Relaxed structures from a DFT study of one added water molecule (whole or as two hydroxyls) in amorphous In-Ga-Zn oxide (In:Ga:Zn = 2:1:1)

They can include metastable forms and reference structures, such as a clean host or a free molecule. Learned potentials proposed many of the starting structures, and made any amorphous part.

A periodic cell (Ga18H2In36O100Zn18), relaxed in r2SCAN:
174
Lattice="13.0742 0 0 0 13.0742 0 0 0 13.0742" pbc="T T T"
Zn 1.51 5.009 0.022
O 0.912 3.075 0.125
O 8.513 5.994 0.187
In 3.402 9.341 0.176
Zn 12.934 10.376 0.151
O 2.998 0.432 0.588
O 11.063 1.715 0.64
In 6.18 1.869 0.614
Zn 7.728 4.318 0.6
O 0.196 6.444 0.568
O 9.365 9.849 0.557
O 8.22 2.378 0.736
Zn 2.694 2.474 0.848
O 5.839 7.346 0.76
O 2.965 7.436 0.878
Ga 10.695 8.667 0.853
O 12.875 12.322 0.919
Zn 1.762 12.092 1.01
In 4.402 5.907 1.302
O 2.824 4.501 1.379
O 6.899 11.05 1.579
In 12.544 2.846 1.706
O 6.107 4.381 1.701
O 12.198 9.417 1.68
O 10.2 12.412 1.748
O 11.256 4.502 1.764
Ga 11.859 6.201 1.761
Zn 8.541 6.858 1.947
In 5.9 9.139 1.907
O 4.085 10.282 1.91
Zn 1.423 7.369 1.965
Zn 8.784 11.05 2.033
In 9.369 1.225 2.122
O 10.446 7.332 2.103
O 5.469 1.273 2.39
O 7.615 8.352 2.732
In 3.669 0.306 2.775
O 2.392 1.982 2.798
In 11.977 12.338 2.821
O 2.161 11.975 2.913
O 1.653 8.909 3.104
O 12.99 6.683 3.207
O 12.618 1.23 3.314
O 0.564 3.783 3.291
Zn 10.072 4.379 3.305
O 8.438 5.383 3.305
O 8.111 0.258 3.502
In 2.701 4.066 3.453
Ga 6.181 4.704 3.516
O 4.31 5.402 3.501
Ga 3.303 9.597 3.475
O 10.03 2.497 3.57
O 4.715 8.406 3.641
In 12.75 8.946 3.776
O 9.144 10.529 3.894
O 12.915 11.106 4.136
In 6.466 1.264 4.259
Ga 7.889 9.22 4.287
Ga 1.132 1.895 4.39
Ga 13.019 5.164 4.384
O 4.631 0.204 4.69
O 6.415 3.288 4.686
H 10.297 10.024 4.718
Ga 1.613 11.703 4.734
O 11.263 4.919 4.827
O 6.413 6.066 4.796
Ga 8.212 6.198 4.966
O 3.239 10.676 5.032
In 11.184 1.698 5.066
In 4.553 6.948 5.134
O 2.731 2.856 5.208
O 6.677 10.26 5.221
In 8.599 12.088 5.221
O 10.686 12.731 5.204
O 1.752 0.376 5.323
O 1.549 5.36 5.272
O 8.672 7.918 5.339
O 11.013 9.664 5.351
Zn 5.37 11.716 5.496
O 12.959 2.565 5.711
O 12.957 8.006 5.653
O 7.012 0.11 6.032
Zn 3.55 1.216 6.011
O 2.886 7.902 5.955
In 11.876 11.4 6.274
Zn 2.873 4.338 6.443
O 8.408 5.01 6.356
Zn 1.339 6.956 6.407
H 12.667 8.572 6.38
O 0.818 11.127 6.487
In 10.396 4.473 6.647
O 4.509 5.333 6.645
In 6.338 4.032 6.693
O 10.105 2.328 6.755
In 9.928 8.601 6.909
In 3.53 9.59 6.881
O 8.786 10.598 6.938
O 4.998 2.31 7.111
O 5.275 8.222 7.141
O 10.416 6.525 7.403
In 6.794 9.688 7.359
O 5.127 11.11 7.359
Zn 6.497 1.021 7.653
In 0.208 2.811 7.759
O 3.236 0.308 7.924
In 1.421 12.354 8.021
O 7.631 2.655 8.111
O 2.179 3.56 8.109
O 11.78 4.226 8.131
O 0.549 6.435 8.078
O 0.057 0.852 8.216
O 8.258 8.14 8.187
O 11.626 8.731 8.206
Ga 9.302 1.821 8.332
Zn 8.516 6.152 8.27
O 11.265 11.753 8.349
O 6.696 5.319 8.407
In 5.054 6.555 8.412
Ga 11.896 6.861 8.465
O 2.818 10.608 8.528
Zn 9.327 11.523 8.546
O 8.547 0.166 8.817
Ga 4.3 12.015 8.821
In 3.788 2.23 8.879
O 5.58 0.311 9.286
O 3.244 6.228 9.308
In 1.466 5.153 9.42
O 6.667 9.918 9.523
O 10.596 2.115 9.687
O 9.131 4.981 9.747
O 0.477 11.587 9.748
In 11.912 0.236 9.777
In 11.956 10.089 9.779
O 5.117 3.466 9.923
In 7.303 3.831 9.89
Ga 8.212 8.946 9.883
Ga 11.385 4.036 9.971
O 9.624 10.162 10.005
O 0.193 3.57 10.072
O 11.711 6.144 10.197
In 7.236 0.192 10.549
O 5.406 7.305 10.485
O 2.72 1.777 10.63
O 0.418 8.875 10.588
In 2.001 10.346 10.564
O 3.724 11.767 10.626
Zn 5.265 9.309 10.707
Ga 3.455 6.848 11.041
O 7.861 2.094 11.059
O 8.327 7.616 11.092
O 3.312 8.728 11.183
Zn 0.974 2.32 11.351
O 1.617 6.022 11.378
O 12.888 0.813 11.496
In 9.827 6.094 11.521
Ga 4.887 3.988 11.643
O 10.301 0.064 11.668
O 10.692 4.069 11.716
In 12.946 7.221 11.652
O 7.741 11.626 11.702
In 3.828 0.453 11.763
O 11.725 10.797 11.805
In 9.772 2.202 11.911
O 6.692 4.571 11.861
In 9.691 11.06 11.981
In 6.709 6.728 12.068
O 4.132 5.543 12.206
O 11.037 7.647 12.408
O 5.837 0.124 12.46
O 5.376 9.96 12.545
Ga 11.805 0.194 12.829
O 4.472 2.578 12.75
O 1.761 10.579 12.785
Ga 6.387 11.437 12.953

A periodic cell (Ga18H2In36O100Zn18), relaxed in HSE06:
174
Lattice="13.0742 0 0 0 13.0742 0 0 0 13.0742" pbc="T T T"
Zn 1.526 5.007 0.003
O 0.923 3.07 0.132
Zn 12.949 10.381 0.109
O 8.503 5.976 0.191
In 3.424 9.326 0.153
O 0.198 6.439 0.543
O 9.419 9.875 0.55
O 3.008 0.426 0.586
O 11.066 1.724 0.633
In 6.176 1.786 0.612
Zn 7.685 4.306 0.61
O 5.82 7.364 0.741
O 8.181 2.358 0.76
Zn 2.713 2.477 0.848
O 2.977 7.434 0.85
Ga 10.717 8.657 0.817
O 12.882 12.32 0.896
Zn 1.783 12.077 0.998
In 4.401 5.91 1.294
O 2.818 4.52 1.393
O 6.918 11.016 1.547
O 12.238 9.38 1.632
In 12.555 2.847 1.703
O 6.092 4.456 1.734
Ga 11.874 6.199 1.745
O 11.288 4.498 1.779
O 10.205 12.433 1.8
Zn 1.431 7.361 1.929
In 5.909 9.121 1.927
O 4.104 10.245 1.891
Zn 8.561 6.848 1.962
Zn 8.802 11.032 2.039
In 9.365 1.234 2.129
O 10.465 7.331 2.067
O 5.459 1.262 2.398
O 7.629 8.361 2.742
In 3.654 0.318 2.801
O 2.405 1.993 2.789
In 12.007 12.362 2.795
O 2.183 11.957 2.9
O 1.677 8.892 3.076
O 13.004 6.668 3.185
O 12.621 1.238 3.297
O 0.569 3.762 3.312
Zn 10.101 4.382 3.324
O 8.488 5.404 3.334
In 2.695 4.065 3.447
O 8.109 0.292 3.521
Ga 6.127 4.716 3.545
O 4.276 5.412 3.521
Ga 3.309 9.604 3.462
O 10.048 2.493 3.563
O 4.713 8.411 3.657
In 12.79 8.966 3.714
O 9.13 10.543 3.919
O 12.904 11.104 4.103
In 6.46 1.278 4.258
Ga 7.893 9.221 4.306
Ga 1.125 1.908 4.38
Ga 13.025 5.169 4.374
O 4.643 0.205 4.694
O 6.396 3.296 4.701
Ga 1.601 11.706 4.723
O 6.409 6.09 4.778
H 10.298 10.044 4.78
O 11.288 4.896 4.854
Ga 8.206 6.202 4.977
O 3.191 10.652 5.028
In 11.168 1.71 5.074
In 4.544 6.952 5.137
O 2.723 2.868 5.198
O 6.663 10.233 5.238
In 8.606 12.106 5.223
O 1.783 0.385 5.261
O 1.526 5.369 5.292
O 10.665 12.763 5.27
O 8.676 7.92 5.353
O 10.994 9.707 5.427
Zn 5.427 11.747 5.526
O 12.958 8.05 5.587
O 12.953 2.509 5.724
O 7.013 0.112 6.028
Zn 3.543 1.223 6.004
O 2.902 7.887 6.002
H 12.615 8.606 6.29
In 11.853 11.433 6.304
Zn 2.868 4.347 6.435
O 8.403 5.024 6.375
Zn 1.309 6.987 6.389
O 0.782 11.203 6.474
O 4.515 5.335 6.635
In 6.325 4.025 6.71
In 10.396 4.491 6.661
O 10.093 2.357 6.756
In 9.909 8.605 6.932
In 3.542 9.596 6.87
O 8.755 10.606 6.955
O 4.99 2.314 7.129
O 5.273 8.227 7.171
O 10.42 6.526 7.409
In 6.787 9.685 7.369
O 5.118 11.105 7.363
Zn 6.499 1.029 7.66
In 0.211 2.801 7.751
O 3.226 0.315 7.931
In 1.425 12.344 8.043
O 7.631 2.66 8.126
O 2.17 3.558 8.103
O 11.783 4.201 8.136
O 0.537 6.452 8.075
O 8.257 8.133 8.198
O 11.602 8.732 8.229
O 0.09 0.86 8.251
Ga 9.304 1.833 8.335
Zn 8.486 6.146 8.269
O 6.661 5.301 8.408
In 5.043 6.552 8.405
O 11.263 11.768 8.376
Ga 11.888 6.871 8.474
O 2.808 10.6 8.508
Zn 9.321 11.526 8.554
O 8.553 0.18 8.821
Ga 4.292 12.021 8.814
In 3.779 2.236 8.885
O 5.595 0.286 9.281
O 3.254 6.198 9.308
In 1.462 5.165 9.395
O 6.669 9.9 9.521
O 10.607 2.104 9.683
O 0.484 11.564 9.747
In 11.918 0.241 9.774
O 9.069 5.013 9.776
In 11.96 10.088 9.782
In 7.287 3.83 9.902
Ga 8.213 8.941 9.888
O 5.123 3.425 9.951
Ga 11.433 4.036 9.982
O 9.614 10.162 10.009
O 0.219 3.583 10.077
O 11.706 6.125 10.19
In 7.239 0.202 10.539
O 5.402 7.27 10.497
In 2.005 10.322 10.549
O 2.749 1.781 10.648
O 0.406 8.874 10.606
O 3.688 11.778 10.601
Zn 5.266 9.271 10.689
Ga 3.455 6.826 11.038
O 7.876 2.091 11.062
O 8.319 7.632 11.118
O 3.308 8.708 11.163
Zn 0.988 2.315 11.349
O 1.605 6.02 11.35
O 12.889 0.816 11.481
In 9.805 6.083 11.521
In 12.939 7.203 11.633
O 10.313 0.066 11.682
Ga 4.886 3.97 11.661
O 10.679 4.058 11.691
O 7.757 11.656 11.701
In 3.815 0.426 11.765
O 11.716 10.789 11.783
In 9.785 2.192 11.885
O 6.675 4.577 11.868
In 9.696 11.068 11.965
In 6.716 6.725 12.077
O 4.094 5.508 12.207
O 5.82 0.095 12.445
O 11.036 7.619 12.384
O 5.362 9.968 12.503
Ga 11.818 0.216 12.824
O 4.498 2.573 12.783
O 1.787 10.566 12.771
Ga 6.396 11.409 12.93

A periodic cell (Ga18H2In36O100Zn18), relaxed in r2SCAN:
174
Lattice="13.0742 0 0 0 13.0742 0 0 0 13.0742" pbc="T T T"
O 0.915 3.077 0.144
Zn 1.49 5.006 0.07
Zn 12.953 10.395 0.052
O 8.458 6.044 0.192
In 3.367 9.369 0.211
O 9.308 9.838 0.53
O 3.005 0.442 0.592
In 6.152 1.857 0.594
Zn 7.671 4.357 0.576
O 11.029 1.75 0.701
O 8.172 2.423 0.731
O 0.16 6.42 0.672
Zn 2.709 2.452 0.82
O 5.837 7.392 0.796
Ga 10.649 8.668 0.82
O 2.938 7.457 0.922
Zn 1.686 12.177 1.039
O 12.827 12.344 0.986
O 2.869 4.479 1.343
In 4.399 5.937 1.296
O 12.232 9.339 1.531
O 6.858 11.039 1.573
O 10.172 12.447 1.64
In 12.554 2.875 1.707
O 6.077 4.431 1.7
O 11.242 4.509 1.856
Ga 11.818 6.218 1.877
Zn 8.495 6.89 1.953
Zn 1.374 7.395 1.992
In 5.874 9.15 2.019
O 4.048 10.266 1.965
Zn 8.752 11.089 1.988
In 9.352 1.262 2.095
O 10.403 7.369 2.122
O 5.432 1.326 2.394
In 3.682 0.278 2.804
O 2.406 1.971 2.793
O 7.587 8.343 2.832
O 2.156 11.984 2.917
In 11.876 12.439 2.865
O 1.574 8.885 3.171
O 12.616 1.338 3.305
O 0.637 3.875 3.318
Zn 10 4.353 3.342
O 8.366 5.384 3.305
O 8.068 0.217 3.402
In 2.796 4.007 3.387
O 12.897 6.733 3.354
Ga 6.228 4.745 3.511
O 4.305 5.443 3.503
Ga 3.224 9.612 3.526
O 9.877 2.483 3.647
In 12.61 9 3.646
O 4.71 8.505 3.769
O 9.293 10.557 3.774
O 12.867 11.126 4.058
In 6.498 1.285 4.227
Ga 8.144 9.244 4.296
Ga 1.137 1.95 4.387
Ga 12.983 5.148 4.473
O 4.7 0.168 4.71
O 6.405 3.303 4.665
Ga 1.525 11.759 4.715
O 11.211 4.837 4.867
O 6.401 6.061 4.867
Ga 8.21 6.209 4.981
O 10.78 12.782 4.969
In 11.191 1.766 5.055
O 3.052 10.662 5.074
In 8.713 12.096 5.099
O 2.729 2.925 5.203
In 4.526 6.94 5.152
O 1.79 0.431 5.277
O 8.82 7.88 5.322
O 7.008 10.308 5.4
O 11.661 9.133 5.491
O 1.281 5.445 5.62
Zn 5.603 11.81 5.612
O 12.969 2.597 5.721
O 2.827 7.873 5.883
O 7.131 0.128 6.007
Zn 3.563 1.23 5.989
In 11.668 11.195 6.089
O 8.398 5.009 6.361
Zn 2.761 4.401 6.456
O 0.636 11.311 6.456
In 6.301 4.054 6.668
In 10.357 4.437 6.71
O 4.45 5.314 6.663
Zn 1.326 7.073 6.677
O 9.582 10.735 6.695
O 10.133 2.285 6.793
In 10.147 8.55 6.838
In 3.441 9.569 6.866
H 0.752 9.809 6.897
O 5.008 2.3 7.095
O 5.165 8.155 7.152
O 5.13 11.06 7.328
O 0.845 8.939 7.39
In 6.693 9.536 7.375
O 10.413 6.492 7.454
Zn 6.522 1.038 7.63
In 0.197 2.867 7.762
H 13.038 8.819 7.85
O 3.218 0.32 7.898
In 1.363 12.399 8.037
O 7.636 2.668 8.103
O 8.337 8.273 8.086
O 2.17 3.569 8.152
O 11.734 4.219 8.212
O 0.126 0.954 8.346
Zn 8.485 6.213 8.257
O 0.472 6.401 8.258
Ga 9.285 1.798 8.352
O 6.681 5.357 8.377
In 4.977 6.488 8.447
O 11.582 8.635 8.5
O 2.82 10.673 8.495
Zn 9.433 11.549 8.474
O 11.346 11.822 8.511
Ga 11.808 6.743 8.632
O 8.519 0.129 8.781
Ga 4.283 12.018 8.776
In 3.771 2.219 8.873
O 5.576 0.308 9.237
O 3.161 6.256 9.337
In 1.443 5.099 9.525
O 6.639 9.869 9.482
O 10.541 2.108 9.73
O 9.076 5.022 9.736
In 11.904 0.3 9.817
Ga 8.233 8.982 9.849
O 0.542 11.608 9.809
O 5.06 3.538 9.885
In 7.277 3.85 9.868
In 11.931 10.189 9.904
O 9.594 10.227 10.009
Ga 11.37 3.969 10.06
O 0.166 3.538 10.16
O 11.679 6.046 10.342
In 7.215 0.17 10.53
O 5.353 7.329 10.48
O 2.694 1.732 10.634
In 2.026 10.378 10.583
O 3.79 11.74 10.609
Zn 5.227 9.34 10.704
O 0.315 9.032 10.944
O 7.761 2.097 11.045
O 8.283 7.612 11.017
Ga 3.413 6.878 11.066
O 3.261 8.743 11.2
Zn 0.946 2.236 11.392
O 1.584 6.046 11.45
In 9.764 6.084 11.527
O 12.732 0.842 11.591
Ga 4.875 4.018 11.629
O 7.615 11.538 11.63
In 12.902 7.213 11.744
O 10.067 0.126 11.8
In 3.814 0.416 11.759
O 10.579 4.048 11.761
O 6.673 4.617 11.834
O 11.648 11.072 11.87
In 9.662 2.206 11.971
In 9.582 11.105 11.991
In 6.667 6.785 12.065
O 4.133 5.579 12.207
O 10.966 7.646 12.391
O 5.817 0.115 12.473
O 5.305 9.956 12.541
O 4.472 2.59 12.71
O 1.798 10.68 12.803
Ga 11.643 0.111 12.896
Ga 6.325 11.414 12.951

A periodic cell (Ga18H2In36O100Zn18), relaxed in HSE06:
174
Lattice="13.0742 0 0 0 13.0742 0 0 0 13.0742" pbc="T T T"
Zn 12.955 10.403 0.035
Zn 1.5 5.013 0.065
O 0.923 3.082 0.162
O 8.447 6.032 0.192
In 3.386 9.353 0.19
O 9.352 9.865 0.51
O 3.006 0.442 0.592
In 6.149 1.785 0.592
Zn 7.633 4.347 0.577
O 11.034 1.767 0.707
O 8.144 2.403 0.731
O 0.163 6.43 0.662
Zn 2.725 2.461 0.825
O 5.816 7.409 0.771
Ga 10.661 8.664 0.797
O 2.95 7.458 0.914
Zn 1.703 12.159 1.036
O 12.832 12.344 0.979
In 4.399 5.941 1.293
O 2.865 4.503 1.364
O 12.248 9.319 1.512
O 6.867 11.009 1.54
In 12.561 2.884 1.712
O 6.075 4.498 1.733
O 10.176 12.473 1.676
O 11.271 4.516 1.871
Ga 11.827 6.227 1.864
Zn 8.508 6.875 1.968
Zn 1.377 7.408 1.968
In 5.879 9.135 2.03
O 4.058 10.217 1.952
Zn 8.765 11.08 1.974
In 9.352 1.276 2.095
O 10.411 7.372 2.097
O 5.431 1.314 2.4
In 3.672 0.299 2.828
O 2.423 1.987 2.792
O 7.591 8.349 2.837
O 2.19 11.971 2.909
In 11.894 12.473 2.852
O 1.576 8.87 3.179
O 12.63 1.351 3.293
O 0.644 3.868 3.342
O 8.397 5.394 3.333
O 12.893 6.732 3.348
O 8.067 0.26 3.413
In 2.792 4.011 3.39
Zn 10.025 4.361 3.359
Ga 6.197 4.757 3.54
O 4.287 5.446 3.525
Ga 3.226 9.601 3.519
O 9.911 2.485 3.631
In 12.619 8.999 3.617
O 4.713 8.507 3.789
O 9.252 10.576 3.782
O 12.869 11.134 4.026
In 6.489 1.295 4.23
Ga 8.133 9.246 4.31
Ga 1.138 1.96 4.386
Ga 12.988 5.162 4.47
O 4.712 0.172 4.718
O 6.398 3.308 4.683
Ga 1.53 11.759 4.701
O 11.233 4.819 4.891
O 6.401 6.077 4.868
Ga 8.208 6.212 4.995
O 10.783 12.798 4.952
In 11.185 1.775 5.059
O 3.027 10.64 5.07
In 8.723 12.122 5.085
O 1.813 0.43 5.231
O 2.722 2.931 5.199
In 4.522 6.939 5.159
O 8.822 7.885 5.326
O 11.644 9.128 5.437
O 7.014 10.29 5.438
O 1.262 5.45 5.639
Zn 5.631 11.816 5.631
O 12.968 2.543 5.739
O 2.844 7.866 5.916
O 7.143 0.129 5.999
Zn 3.557 1.229 5.993
In 11.668 11.179 6.002
O 8.406 5.028 6.384
O 0.606 11.346 6.443
Zn 2.752 4.4 6.459
In 6.285 4.045 6.685
In 10.366 4.453 6.723
O 4.449 5.312 6.659
Zn 1.315 7.085 6.679
O 9.636 10.757 6.681
O 10.127 2.306 6.789
In 10.153 8.555 6.828
In 3.449 9.573 6.858
H 0.732 9.829 6.872
O 4.995 2.301 7.116
O 5.159 8.147 7.179
O 0.807 8.956 7.345
O 5.117 11.049 7.327
In 6.677 9.518 7.388
O 10.429 6.503 7.456
Zn 6.522 1.042 7.632
In 0.194 2.85 7.76
H 13.013 8.844 7.818
O 3.195 0.32 7.909
In 1.346 12.382 8.05
O 7.635 2.67 8.109
O 8.343 8.277 8.078
O 2.152 3.565 8.156
O 11.741 4.196 8.216
Zn 8.468 6.208 8.248
Ga 9.286 1.805 8.349
O 0.467 6.425 8.277
O 0.159 0.961 8.394
O 6.653 5.338 8.375
In 4.963 6.476 8.444
O 11.579 8.659 8.489
O 2.813 10.658 8.481
Zn 9.457 11.557 8.47
Ga 11.806 6.774 8.642
O 11.348 11.851 8.591
O 8.524 0.136 8.773
Ga 4.263 12.017 8.768
In 3.754 2.22 8.883
O 5.584 0.276 9.221
O 3.17 6.211 9.347
In 1.426 5.105 9.516
O 6.642 9.844 9.477
O 10.543 2.107 9.726
O 9.033 5.043 9.747
In 11.907 0.325 9.836
Ga 8.241 8.973 9.843
O 0.565 11.581 9.81
O 5.068 3.494 9.91
In 7.266 3.846 9.871
In 11.941 10.203 9.903
O 9.585 10.223 10.008
Ga 11.386 3.968 10.065
O 0.171 3.554 10.179
O 11.663 6.048 10.335
In 7.212 0.175 10.505
O 5.348 7.294 10.49
In 2.028 10.357 10.582
O 3.75 11.754 10.591
O 2.719 1.749 10.662
Zn 5.228 9.297 10.689
O 0.301 9.024 10.947
O 7.773 2.088 11.031
O 8.276 7.619 11.028
Ga 3.41 6.853 11.066
O 3.254 8.72 11.185
Zn 0.953 2.244 11.402
O 1.567 6.047 11.436
In 9.747 6.077 11.525
O 12.742 0.845 11.597
Ga 4.875 4.001 11.642
O 7.634 11.577 11.628
O 10.555 4.041 11.74
In 12.894 7.207 11.734
O 10.08 0.138 11.833
In 3.792 0.392 11.765
O 6.661 4.621 11.834
O 11.646 11.067 11.855
In 9.656 2.203 11.964
In 9.593 11.119 11.967
In 6.674 6.78 12.07
O 4.102 5.548 12.211
O 10.965 7.615 12.39
O 5.794 0.091 12.457
O 5.289 9.969 12.5
O 4.498 2.594 12.75
O 1.812 10.657 12.802
Ga 11.653 0.138 12.908
Ga 6.331 11.395 12.925
